Relaxed surfaces of BaB4Se7 (Pmn21)

Miller indices refer to the conventional cell with roughly a = 14.1 Å, b = 5.9 Å, c = 5.7 Å. A slab's termination, or an adsorbate's site, needn't be the most stable one. Unless it was free, the lattice is the bulk crystal's, which may come from another functional.

A (010) slab (16 B, 4 Ba and 28 Se atoms), relaxed in r2SCAN with the first 24 atoms held:
48
Lattice="5.7051 0 0 0 14.1466 0 0 0 25.7363" pbc="T T F"
Se 2.944 1.77 10.871
B 0.653 5.318 10.927
B 0.653 8.829 10.927
Se 2.944 12.376 10.871
Se 2.705 5.298 11.16
Se 2.705 8.848 11.16
Ba 0.063 0 11.719
B 3.389 3.508 11.831
Se 5.675 7.073 11.799
B 3.389 10.639 11.831
Se 5.554 3.658 11.922
Se 5.554 10.488 11.922
Se 2.701 3.415 13.815
Se 2.701 10.732 13.815
Se 2.822 0 13.937
B 0.537 3.565 13.905
B 0.537 10.581 13.905
Ba 2.915 7.073 14.018
Se 5.558 1.775 14.577
Se 5.558 12.372 14.577
B 3.506 1.755 14.809
B 3.506 12.391 14.809
Se 0.091 5.303 14.866
Se 0.091 8.844 14.866
Se 2.592 3.408 7.892
Se 2.592 10.739 7.892
Se 2.74 0 8.025
Se 5.473 1.752 8.442
B 0.724 3.407 8.448
B 0.724 10.74 8.448
Se 5.473 12.395 8.442
Ba 2.965 7.073 8.473
B 3.447 1.764 8.857
Se 0.073 5.252 8.923
Se 0.073 8.895 8.923
B 3.447 12.382 8.857
Se 2.925 1.821 16.814
Se 2.925 12.325 16.814
B 0.595 5.309 16.88
B 0.595 8.837 16.88
Ba 0.112 0 17.263
B 3.577 3.666 17.288
Se 2.62 5.321 17.294
Se 2.62 8.825 17.294
B 3.577 10.48 17.288
Se 5.593 7.073 17.712
Se 5.444 3.666 17.844
Se 5.444 10.481 17.844

A (010) slab (16 B, 4 Ba and 28 Se atoms), relaxed in r2SCAN:
48
Lattice="5.7051 0 0 0 14.1466 0 0 0 25.7094" pbc="T T F"
Se 3.056 1.848 7.746
Se 3.056 12.299 7.746
Se 2.659 5.299 8.176
Se 2.659 8.848 8.176
B 0.798 5.425 8.539
Se 5.445 7.073 8.49
B 0.798 8.722 8.539
Ba 0.095 0 8.633
B 3.218 3.4 8.853
B 3.218 10.746 8.853
Se 5.551 3.717 8.976
Se 5.551 10.429 8.976
Se 2.813 0 10.925
Se 2.69 3.428 10.894
Se 2.69 10.719 10.894
B 0.567 3.538 10.959
B 0.567 10.608 10.959
Ba 3.024 7.073 11.219
Se 5.545 1.746 11.559
Se 5.545 12.401 11.559
B 3.494 1.731 11.822
B 3.494 12.416 11.822
Se 0.121 5.31 11.889
Se 0.121 8.837 11.889
Se 2.974 1.764 13.821
Se 2.974 12.383 13.821
B 0.641 5.343 13.888
B 0.641 8.804 13.888
Se 2.692 5.327 14.151
Se 2.692 8.819 14.151
Ba 0.172 0 14.49
B 3.42 3.535 14.751
Se 5.542 3.645 14.816
Se 5.666 7.073 14.785
Se 5.542 10.501 14.816
B 3.42 10.611 14.751
Se 2.698 3.356 16.733
Se 2.698 10.791 16.733
B 0.366 3.673 16.856
B 0.366 10.474 16.856
Ba 2.947 7.073 17.076
Se 2.593 0 17.219
B 3.65 1.649 17.17
B 3.65 12.498 17.17
Se 5.512 1.774 17.533
Se 5.512 12.372 17.533
Se 0.203 5.226 17.964
Se 0.203 8.921 17.964

A (110) slab (16 B, 4 Ba and 28 Se atoms), relaxed in r2SCAN:
48
Lattice="5.7051 0 0 0 15.3332 0 0 0 26.3052" pbc="T T F"
Se 3.068 10.554 7.747
Ba 0.165 12.327 8.293
Se 2.648 1.235 8.691
Se 5.702 3.264 8.857
B 0.781 1.491 9.171
Se 2.661 7.494 9.376
B 3.19 9.497 9.378
Se 5.536 9.248 9.7
B 0.806 7.477 9.866
Se 5.518 15.274 9.868
Se 2.894 13.443 9.979
B 3.462 0.119 10.191
B 0.673 4.105 10.598
Se 5.502 6.019 10.579
Se 2.686 4.207 10.868
Se 2.682 10.231 11.279
Se 5.558 12.05 11.442
B 0.545 10.153 11.458
B 3.487 12.162 11.504
Se 2.987 0.842 12.07
B 3.354 2.848 12.225
Se 5.531 3.025 12.213
Ba 2.958 6.897 12.87
Se 0.09 8.893 12.993
Se 2.943 12.966 13.312
Ba 0.106 14.963 13.435
Se 2.678 3.501 14.093
B 0.502 3.678 14.081
Se 0.134 5.684 14.235
B 0.635 9.697 14.801
B 3.398 11.706 14.847
Se 2.705 9.809 14.863
Se 5.534 11.628 15.026
Se 5.539 2.319 15.437
Se 2.65 0.507 15.726
B 3.525 2.421 15.707
B 0.609 6.407 16.114
Se 0.042 8.416 16.326
Se 2.665 6.585 16.438
B 3.658 14.382 16.439
Se 2.684 12.612 16.605
B 0.338 12.362 16.928
Se 5.514 14.365 16.93
B 3.634 5.035 17.134
Se 2.85 3.262 17.448
Se 5.501 5.29 17.614
Ba 3.017 9.532 18.012
Se 0.215 11.305 18.558

A (011) slab (24 B, 6 Ba and 42 Se atoms), relaxed in r2SCAN with the first 26 atoms held:
72
Lattice="8.2177 0 0 0 14.1466 0 0 0 28.241" pbc="T T F"
Se 2.771 0 12.006
Ba 2.764 7.073 12.129
B 6.367 5.318 12.461
B 6.367 8.829 12.461
Ba 7.347 0 12.586
Se 7.642 3.658 12.573
Se 7.469 7.073 12.575
Se 7.642 10.488 12.573
B 2.924 1.755 13.103
B 2.924 12.391 13.103
Se 4.736 1.77 14.071
Se 5.11 5.298 14.1
Se 5.11 8.848 14.1
Se 4.736 12.376 14.071
Se 1.332 1.775 14.419
B 0.374 3.565 14.445
B 0.374 10.581 14.445
Se 1.332 12.372 14.419
Se 1.374 5.303 14.791
Se 1.374 8.844 14.791
B 5.118 3.508 15.058
B 5.118 10.639 15.058
Se 7.023 3.415 15.94
Se 7.023 10.732 15.94
Se 7.028 0 16.112
Ba 7.021 7.073 16.235
Se 6.857 0 7.956
Se 3.068 7.073 7.979
Se 3.537 3.819 8.428
Se 3.537 10.327 8.428
Ba 3.053 0 8.761
B 2.397 5.405 8.815
B 2.397 8.742 8.815
B 6.905 1.478 9.341
B 6.905 12.669 9.341
Se 0.504 2.018 9.714
Se 0.504 12.129 9.714
Se 0.828 5.386 9.942
Se 0.828 8.76 9.942
Se 5.252 1.764 10.338
B 4.321 3.648 10.329
B 4.321 10.499 10.329
Se 5.252 12.383 10.338
Se 5.417 5.304 10.631
Se 5.417 8.843 10.631
B 0.876 3.62 11.006
B 0.876 10.527 11.006
Se 2.777 3.443 11.84
Se 2.777 10.703 11.84
B 2.469 5.339 16.52
B 2.469 8.807 16.52
Se 3.722 3.673 16.641
Se 3.579 7.073 16.564
Se 3.722 10.474 16.641
Ba 3.411 0 16.871
B 7.162 1.751 17.247
B 7.162 12.396 17.247
Se 1.137 5.27 18.11
Se 1.137 8.876 18.11
Se 0.731 1.767 18.339
Se 0.731 12.38 18.339
B 4.742 3.707 18.544
B 4.742 10.44 18.544
Se 5.598 1.825 18.562
Se 5.598 12.322 18.562
B 1.583 3.441 18.745
B 1.583 10.706 18.745
Se 5.875 5.256 18.951
Se 5.875 8.89 18.951
Ba 3.465 7.073 19.844
Se 3.153 3.33 19.936
Se 3.153 10.816 19.936

A (100) slab (8 B, 2 Ba and 14 Se atoms), relaxed in r2SCAN with the first 12 atoms held:
24
Lattice="5.7051 0 0 0 5.9146 0 0 0 28.1912" pbc="T T F"
Se 5.558 1.709 11.443
Se 2.944 3.917 11.448
B 3.506 1.941 11.463
Se 2.822 1.069 13.218
Ba 0.063 4.765 13.218
Se 5.558 1.709 14.993
B 3.506 1.941 14.973
Se 2.944 3.917 14.988
Se 2.701 0.946 16.633
B 3.389 4.877 16.726
B 0.537 1.037 16.783
Se 5.554 4.968 16.876
Se 0.001 1.998 7.92
Se 2.659 4.02 8.002
B 0.808 3.714 8.408
B 0.57 1.043 9.644
Se 5.532 4.988 9.581
B 3.34 4.896 9.712
Se 2.715 0.964 9.773
Se 0.116 2.02 18.545
Se 2.701 4.154 18.495
B 0.612 4.054 18.62
Ba 2.998 1.005 20.014
Se 0.143 4.742 20.454
